Relaxed surfaces of AuAg4Li5Sc6In4O20 (C2/m)

Miller indices refer to the conventional cell with roughly a = 5.5 Å, b = 15.9 Å, c = 11.2 Å, beta = 89.9°. A slab's termination, or an adsorbate's site, needn't be the most stable one. Unless it was free, the lattice is the bulk crystal's, which may come from another functional.

A (203) slab (20 Ag, 5 Au, 20 In, 25 Li, 100 O and 30 Sc atoms), relaxed in r2SCAN with the first 80 atoms held:
200
Lattice="15.9017 0 0 7.9509 13.9158 0 0 0 25.0343" pbc="T T F"
O 11.182 8.999 10.619
O 20.622 8.999 10.619
O 7.951 9.057 10.649
O 4.715 2.939 10.718
O 7.951 2.928 10.74
O 11.186 2.939 10.718
In 6.338 7.591 10.748
In 9.564 7.591 10.748
Sc 15.902 7.593 10.726
O 14.312 8.956 10.669
O 17.492 8.956 10.669
Sc 3.173 1.45 10.799
In 6.338 1.448 10.804
In 9.564 1.448 10.804
Sc 12.729 1.45 10.799
Sc 15.902 1.446 10.825
O 14.328 2.877 10.774
O 17.475 2.877 10.774
Li 3.284 4.519 10.776
Li 6.334 4.519 10.776
Li 9.568 4.519 10.776
Li 12.618 4.519 10.776
Li 15.902 4.519 10.776
O 4.715 6.1 10.834
O 7.951 6.111 10.812
O 11.186 6.1 10.834
O 14.328 6.162 10.777
O 17.475 6.162 10.777
Sc 12.729 7.589 10.753
Sc 19.075 7.589 10.753
O 4.72 0.04 10.933
O 11.182 0.04 10.933
O 1.59 0.082 10.883
O 14.312 0.082 10.883
O 15.902 13.898 10.903
Au 7.951 10.664 11.885
Ag 11.143 10.664 11.885
Ag 14.32 10.664 11.885
Ag 17.483 10.664 11.885
Ag 20.66 10.664 11.885
O 12.671 7.373 12.837
O 19.133 7.373 12.837
O 3.235 1.313 12.935
O 12.666 1.313 12.935
Sc 7.951 5.967 12.944
O 6.361 7.331 12.886
O 9.541 7.331 12.886
O 15.902 7.431 12.866
O 6.377 1.251 12.992
O 9.524 1.251 12.992
O 15.902 1.302 12.957
Li 4.667 2.894 12.993
Li 7.951 2.894 12.993
Li 11.235 2.894 12.993
Li 14.285 2.894 12.993
Li 17.519 2.894 12.993
O 6.377 4.536 12.995
O 9.524 4.536 12.995
O 15.902 4.485 13.029
Sc 4.778 5.963 12.97
Sc 11.124 5.963 12.97
In 14.288 5.965 12.965
In 17.515 5.965 12.965
In 9.564 13.738 13.021
Sc 12.729 13.74 13.016
Sc 15.902 13.736 13.043
Sc 19.075 13.74 13.016
In 22.239 13.738 13.021
O 3.235 4.474 13.051
O 12.666 4.474 13.051
O 7.951 12.272 13.12
O 11.182 12.33 13.15
O 20.622 12.33 13.15
O 14.312 12.372 13.1
O 17.492 12.372 13.1
Ag 6.369 9.039 14.102
Ag 9.533 9.039 14.102
Ag 12.709 9.039 14.102
Au 15.902 9.039 14.102
Ag 19.094 9.039 14.102
Au 7.951 13.626 7.933
Ag 10.803 13.642 7.99
Ag 21.001 13.643 7.99
Ag 14.219 13.619 8.054
Ag 17.586 13.619 8.054
O 12.663 10.612 8.341
O 19.141 10.611 8.341
O 6.36 10.523 8.429
O 9.542 10.523 8.429
O 15.902 10.712 8.375
O 3.232 1.765 8.612
O 6.361 1.786 8.565
O 9.541 1.786 8.565
O 12.672 1.766 8.613
O 15.902 1.766 8.564
In 14.288 3.221 8.644
In 17.517 3.218 8.643
O 3.254 4.566 8.601
O 12.648 4.567 8.601
O 15.904 4.564 8.564
O 6.367 7.798 8.587
O 9.536 7.799 8.587
O 12.686 7.766 8.628
O 19.119 7.766 8.629
O 15.902 7.894 8.557
Sc 7.951 9.288 8.606
Sc 11.11 9.26 8.623
In 14.283 9.309 8.577
In 17.521 9.308 8.576
Sc 20.695 9.26 8.623
Sc 4.794 3.21 8.701
Sc 7.951 3.212 8.718
Sc 11.109 3.21 8.701
O 6.374 4.503 8.67
O 9.529 4.503 8.67
Li 4.785 6.061 8.738
Li 11.11 6.058 8.738
Li 14.076 6.073 8.705
Li 17.719 6.065 8.709
Li 7.947 6.058 8.76
Ag 12.613 12.177 9.744
Au 15.902 12.223 9.706
Ag 19.191 12.177 9.744
Ag 9.473 12.123 9.802
Ag 22.33 12.123 9.802
O 14.311 2.942 15.1
O 17.494 2.943 15.1
O 4.726 5.822 15.058
O 11.176 5.821 15.058
O 14.317 5.774 15.119
O 17.487 5.775 15.119
O 7.951 5.875 15.065
O 12.668 13.607 15.098
O 15.902 13.599 15.11
O 19.136 13.607 15.098
Li 15.903 1.322 15.211
Li 3.237 1.354 15.198
Li 6.324 1.364 15.173
Li 9.578 1.364 15.173
Li 12.664 1.353 15.198
O 4.733 2.879 15.192
O 7.951 2.896 15.15
O 11.169 2.879 15.191
O 6.367 10.762 15.241
O 9.535 10.762 15.241
O 9.523 13.549 15.174
O 22.28 13.549 15.174
Sc 15.902 4.349 15.274
Sc 3.154 4.373 15.291
In 6.34 4.414 15.277
In 9.562 4.413 15.277
Sc 12.748 4.372 15.291
O 12.67 10.708 15.323
O 15.902 10.661 15.287
O 19.134 10.708 15.323
Sc 7.951 12.131 15.322
Sc 11.111 12.136 15.276
In 14.286 12.146 15.263
In 17.518 12.146 15.263
Sc 20.692 12.136 15.275
Ag 4.757 7.482 16.337
Au 7.951 7.499 16.294
Ag 11.145 7.482 16.337
Ag 14.304 7.479 16.32
Ag 17.5 7.479 16.32
O 6.367 1.241 17.236
O 9.535 1.24 17.236
Sc 7.951 2.639 17.234
Li 15.903 13.789 17.225
O 3.23 1.213 17.306
O 12.671 1.211 17.307
O 15.905 1.197 17.32
In 1.608 2.624 17.324
In 14.295 2.62 17.323
Sc 4.81 2.653 17.26
Sc 11.093 2.652 17.26
O 3.229 3.995 17.258
O 6.371 3.955 17.332
O 9.532 3.955 17.331
O 12.674 3.992 17.258
O 15.901 4.008 17.288
Sc 12.752 10.408 17.346
Sc 19.052 10.409 17.346
O 11.147 11.928 17.312
O 20.659 11.93 17.312
Li 22.076 13.745 17.298
Li 9.72 13.756 17.295
Li 12.767 13.786 17.252
Li 19.037 13.785 17.252
In 6.337 10.386 17.386
In 9.566 10.387 17.386
Sc 15.902 10.395 17.359
O 7.951 11.835 17.375
O 14.319 11.881 17.371
O 17.485 11.882 17.371
O 14.318 9.166 17.509
O 17.486 9.166 17.509
O 7.951 9.037 17.584
O 11.191 9.127 17.596
O 20.613 9.127 17.596

A (130) slab (12 Ag, 3 Au, 12 In, 15 Li, 60 O and 18 Sc atoms), relaxed in r2SCAN with the first 48 atoms held:
120
Lattice="11.2225 0 0 -0.0147 11.4564 0 0 0 27.6183" pbc="T T F"
Ag 11.203 10.133 11.511
O 9.111 10.183 11.505
In 3.14 3.492 11.784
O 6.925 3.567 11.801
O 4.268 8.31 12.001
In 8.054 8.385 12.018
O 2.082 1.694 12.297
O 9.121 1.739 12.341
Ag 11.213 1.743 12.291
Li 5.601 1.68 12.357
Sc 3.145 6.577 12.517
O 6.9 6.597 12.536
O 4.294 0.045 12.77
Sc 8.05 11.443 12.8
O 9.112 4.811 13.023
Ag 11.208 4.841 13.04
Li 5.597 4.816 13.065
O 2.081 4.859 13.069
In 3.13 9.69 13.277
O 6.916 9.71 13.351
O 4.289 3.052 13.613
Sc 8.06 3.08 13.553
O 2.008 7.887 13.78
Li 5.592 7.918 13.809
O 9.176 7.948 13.839
Au 11.203 7.918 13.809
O 6.909 1.327 14.006
Sc 3.138 1.299 14.065
O 4.268 6.126 14.267
In 8.054 6.145 14.341
O 9.102 10.977 14.549
O 2.072 11.025 14.596
Li 5.587 11.019 14.553
Ag 11.198 10.995 14.579
O 6.904 4.334 14.848
Sc 3.133 4.392 14.818
O 4.284 9.239 15.082
Sc 8.038 9.258 15.101
O 2.077 2.64 15.277
Ag 11.208 2.636 15.327
Li 5.597 2.7 15.261
O 9.116 2.686 15.321
In 3.13 7.451 15.6
O 6.916 7.526 15.617
O 4.273 0.812 15.818
In 8.059 0.887 15.835
O 2.072 5.653 16.113
Ag 11.203 5.702 16.108
O 4.334 1.086 7.706
In 3.071 11.042 8.084
O 1.988 9.385 8.389
O 4.443 4.252 8.518
O 9.05 9.113 8.466
Ag 11.121 9.358 8.5
Sc 3.483 2.583 8.772
O 9.081 0.872 9.135
Sc 8.012 7.486 9.147
O 4.324 7.578 9.214
Li 5.38 9.048 9.242
Ag 11.161 0.95 9.298
O 2.032 0.996 9.293
In 3.39 5.739 9.424
Li 5.44 0.655 9.69
O 6.941 5.93 9.714
Sc 8.352 10.562 9.687
O 2.1 3.955 9.888
O 4.272 10.484 9.86
Li 5.708 4.445 10.004
Au 0.068 3.922 10.054
O 9.271 3.961 10.091
Sc 2.96 8.724 10.143
O 6.967 8.9 10.15
In 8.218 2.201 10.491
O 4.314 2.032 10.553
O 2.085 6.95 10.712
O 9.157 7.059 10.714
Ag 0.015 6.978 10.791
O 6.974 0.411 10.904
Li 5.587 6.968 10.905
Sc 3.036 0.402 11.039
Sc 8.118 5.244 11.207
O 4.344 5.278 11.368
O 2.043 10.095 11.478
Li 5.499 10.118 11.646
Li 5.684 5.717 15.972
O 9.141 5.741 16.141
O 6.84 10.558 16.25
Sc 3.065 10.591 16.411
Sc 8.163 3.977 16.579
O 4.224 3.968 16.715
Li 5.596 8.868 16.713
Ag 11.168 8.858 16.828
O 2.027 8.777 16.904
O 9.098 8.885 16.907
In 2.98 2.178 17.127
O 6.884 2.348 17.066
O 1.927 0.419 17.528
O 4.217 6.936 17.468
Sc 8.224 7.112 17.476
Au 11.13 0.458 17.565
Li 5.475 11.39 17.615
O 9.098 0.424 17.73
O 6.912 5.352 17.758
Li 5.758 3.724 17.928
Sc 2.831 5.274 17.932
O 4.242 9.906 17.904
In 7.793 10.097 18.194
Ag 0.037 3.43 18.32
O 9.166 3.383 18.325
Li 5.803 6.787 18.376
O 6.86 8.258 18.404
O 2.117 3.507 18.484
Sc 3.171 8.349 18.472
Sc 7.716 1.797 18.846
O 6.755 0.127 19.101
Ag 0.063 6.478 19.118
O 9.195 6.451 19.229
O 2.133 6.722 19.153
In 8.112 4.794 19.534
O 6.864 3.293 19.912

A (111) slab (12 Ag, 3 Au, 12 In, 15 Li, 60 O and 18 Sc atoms), relaxed in r2SCAN with the first 51 atoms held:
120
Lattice="8.4128 0 0 -1.7905 12.3595 0 0 0 29.529" pbc="T T F"
O 0.575 11.631 11.659
Li 2.395 10.313 11.925
O 4.222 8.988 12.169
In 6.049 7.793 12.337
O 1.753 2.027 12.353
Au 4.819 4.354 12.405
In 3.588 0.916 12.473
O -0.529 6.682 12.457
O 3.625 12.08 12.641
Li 5.451 10.756 12.885
O -1.141 9.437 13.152
O 4.804 2.532 13.294
Sc 0.625 8.227 13.281
In 6.638 1.358 13.431
Ag -0.577 4.792 13.353
O 2.408 7.14 13.44
O 0.069 0.158 13.579
Li -0.079 11.173 13.79
O 1.855 9.819 14.02
Sc 3.632 8.663 14.197
O 7.861 2.912 14.271
Ag 2.425 5.226 14.295
Sc 1.217 1.79 14.365
O 5.413 7.576 14.384
O 3.011 0.636 14.575
Li 3.025 11.623 14.765
O 4.829 10.25 14.954
O 2.427 3.31 15.145
Ag 5.415 5.66 15.234
Sc 6.623 9.096 15.164
Sc 4.208 2.223 15.332
O -0.02 7.974 15.258
O 5.986 1.067 15.509
Li 6.129 12.072 15.739
O -0.641 10.728 15.95
O 5.433 3.746 16.089
In 1.202 9.529 16.098
Sc 7.215 2.659 16.248
Ag 0.004 6.095 16.177
O 3.037 8.354 16.235
O 0.569 1.449 16.377
Li 2.389 0.131 16.644
O 2.425 11.165 16.888
O -0.044 4.204 17.072
Au 3.022 6.532 17.124
In 4.252 9.97 17.056
In 1.791 3.093 17.192
O 6.087 8.859 17.176
O 3.619 1.898 17.36
Li 5.445 0.573 17.604
O 5.474 11.614 17.87
O 1.204 4.649 7.632
O 6.437 7.063 7.562
In -0.444 5.803 7.682
O 6.662 0.093 8.408
Li -0.765 8.597 8.402
Au 6.765 2.182 8.454
O 0.811 7.355 8.568
Ag 1.164 2.803 8.7
O 4.219 5.032 8.729
Sc 2.471 5.967 8.676
O -0.097 10.448 8.81
In 6.683 11.639 8.779
Sc 5.448 6.578 9.287
Li 1.957 8.908 9.337
O 3.634 7.681 9.375
O 1.304 0.828 9.521
Ag 4.248 3.116 9.556
O 7.233 5.407 9.675
Sc 1.203 11.825 9.757
O 2.904 10.77 10.011
O 4.194 1.116 10.313
O 6.697 8.133 10.261
Li 4.458 9.459 10.274
Sc 0.024 6.938 10.501
Sc 4.147 12.332 10.519
O 1.789 5.743 10.557
Ag 7.204 3.593 10.673
O 5.987 11.26 10.798
Li -0.729 9.87 11.11
O 1.201 8.526 11.246
O 7.199 1.584 11.343
In 3.044 7.266 11.438
Sc 0.566 0.534 11.549
Ag 1.833 3.904 11.5
O 4.892 6.167 11.479
O 2.954 4.714 18.014
Sc -1.124 10.363 18.038
In 4.795 3.609 18.123
Ag 6.032 6.995 18.059
O 6.626 2.37 18.234
O 0.646 9.304 18.184
Li 0.228 0.981 18.531
O 0.034 11.996 18.682
Sc 7.819 3.951 19.049
O 6.051 5.137 18.96
Ag 0.634 7.369 18.985
O 1.141 2.753 19.24
O 3.657 9.756 19.194
Sc 1.87 10.858 19.153
Li 3.376 1.359 19.264
O 4.96 0.127 19.513
Sc 4.845 11.415 19.772
O 0.598 5.477 19.861
Ag 3.65 7.753 19.914
O 6.528 10.051 19.997
Li 5.854 1.935 20.204
O 4.195 3.195 20.153
Sc 2.38 4.314 20.254
O 7.965 0.433 20.681
O 3.621 5.84 20.772
Ag 6.611 8.076 20.804
In -0.609 11.59 20.788
O 7.024 3.51 20.944
Sc 5.363 4.922 20.857
O 1.159 10.785 21.02
Li 0.188 2.264 21.149
In -0.139 5.067 21.85
O 6.629 6.223 21.886
O 1.39 3.801 21.964

A (010) slab (8 Ag, 2 Au, 8 In, 10 Li, 40 O and 12 Sc atoms), relaxed in r2SCAN with the first 32 atoms held:
80
Lattice="5.4988 0 0 0.02 11.2225 0 0 0 29.2282" pbc="T T F"
Li 2.759 5.611 12.117
Ag 2.749 0 12.208
O 2.785 2.091 12.17
Sc 4.593 3.15 12.228
O 0.898 4.302 12.165
O 4.621 6.92 12.165
Sc 0.926 8.073 12.228
O 2.734 9.131 12.17
Ag 0 0 13.819
O 5.469 2.096 13.811
In 1.848 3.151 13.788
O 3.729 4.286 13.827
Li 0.01 5.611 13.784
O 1.789 6.937 13.827
In 3.67 8.072 13.788
O 0.05 9.126 13.811
Au 2.749 0 15.401
O 2.795 2.027 15.401
Sc 4.617 3.162 15.401
O 0.922 4.306 15.401
Li 2.759 5.611 15.401
O 4.596 6.916 15.401
Sc 0.902 8.061 15.401
O 2.723 9.195 15.401
Ag 0 0 16.983
O 5.469 2.096 16.991
In 1.848 3.151 17.014
O 3.729 4.286 16.974
Li 0.01 5.611 17.018
O 1.789 6.937 16.974
In 3.67 8.072 17.014
O 0.05 9.126 16.991
O 0.387 1.983 7.408
O 5.132 9.24 7.408
Au 0 0 7.46
Sc 2.023 3.184 7.598
O 3.694 4.293 7.61
O 1.825 6.929 7.61
Sc 3.495 8.038 7.598
Li 0.01 5.611 7.985
In 4.722 3.019 8.929
Li 2.759 5.611 8.944
In 0.797 8.204 8.929
O 1.06 4.287 8.972
O 4.458 6.936 8.972
Ag 2.749 0 9.079
O 2.784 2.085 9.067
O 2.735 9.137 9.067
Ag 0 0 10.631
O 0.077 2.105 10.657
Sc 1.906 3.186 10.659
O 3.681 4.284 10.73
O 1.838 6.939 10.73
Sc 3.612 8.037 10.659
O 5.441 9.117 10.657
Li 0.01 5.611 10.898
Li 2.759 5.611 18.523
Ag 2.749 0 18.567
O 2.829 2.089 18.627
Sc 4.636 3.165 18.559
O 0.932 4.281 18.617
O 4.587 6.942 18.617
Sc 0.883 8.058 18.559
O 2.69 9.133 18.627
Ag 0 0 20.054
O 0.113 2.049 20.092
O 3.656 4.314 20.126
O 1.863 6.908 20.126
O 5.406 9.173 20.092
Li 0.01 5.611 20.154
Sc 1.924 3.061 20.269
Sc 3.595 8.161 20.269
Li 2.759 5.611 21.224
O 0.902 4.298 21.583
O 4.617 6.925 21.583
Ag 2.749 0 21.659
In 4.718 3.186 21.666
In 0.801 8.036 21.666
O 3.024 2.094 21.813
O 2.495 9.129 21.813
